Relaxed structures from a DFT study of gaseous WO(OMe); name: methoxooxotungsten

They can include metastable forms and fragments. An ion may have rearranged or come apart. Learned potentials proposed many of the starting structures.

The neutral form of WO(OMe) (1 C, 3 H, 2 O and 1 W atoms, quartet), relaxed in ωB97X-D3(BJ):
7
pbc="F F F"
W 0.897 1.461 1.184
O 1.727 1.334 2.667
C -0.545 -0.608 -0.792
O -0.025 0.553 -0.192
H 0.196 -1.412 -0.778
H -1.44 -0.939 -0.259
H -0.811 -0.388 -1.83

The cation of WO(OMe) (1 C, 3 H, 2 O and 1 W atoms, charge +1, triplet), relaxed in ωB97X-D3(BJ):
7
pbc="F F F"
W 0.87 1.669 1.008
O 1.403 0.793 2.311
C -0.484 -0.575 -0.688
O 0.01 0.71 -0.241
H 0.343 -1.283 -0.677
H -1.28 -0.886 -0.014
H -0.862 -0.429 -1.699

The anion of WO(OMe) (1 C, 3 H, 2 O and 1 W atoms, charge -1, triplet), relaxed in ωB97X-D3(BJ):
7
pbc="F F F"
W 1.523 1.343 0.456
O 2.914 2.175 -0.161
C -0.911 -0.728 -0.076
O -0.015 0.169 0.476
H -0.528 -1.758 -0.019
H -1.872 -0.698 0.459
H -1.109 -0.503 -1.134
